Relaxed crystal structures

SrCu3Mn4O12 (Im-3), relaxed in r2SCAN:
{"group": "Im-3", "cell": {"a": 7.225}, "sites": [["Sr", "2a", 0, 0, 0], ["Cu", "6b", 0, 0.5, 0.5], ["Mn", "8c", 0.25, 0.25, 0.25], ["O", "24g", 0, 0.1844, 0.3053]]}

CuMn3Ge4O12 (Immm), relaxed in r2SCAN:
{"group": "Immm", "cell": {"a": 7.158, "b": 7.247, "c": 7.415}, "sites": [["Cu", "2a", 0, 0, 0], ["Mn", "2b", 0, 0.5, 0.5], ["Mn", "2c", 0.5, 0.5, 0], ["Mn", "2d", 0.5, 0, 0.5], ["Ge", "8k", 0.25, 0.25, 0.25], ["O", "8l", 0, 0.225, 0.3153], ["O", "8m", 0.2639, 0, 0.185], ["O", "8n", 0.1891, 0.3155, 0]]}

YCu4Mn3O12 (Im-3), relaxed in r2SCAN:
{"group": "Im-3", "cell": {"a": 7.294}, "sites": [["Y", "2a", 0, 0, 0], ["Mn", "6b", 0, 0.5, 0.5], ["Cu", "8c", 0.25, 0.25, 0.25], ["O", "24g", 0, 0.1748, 0.3062]]}
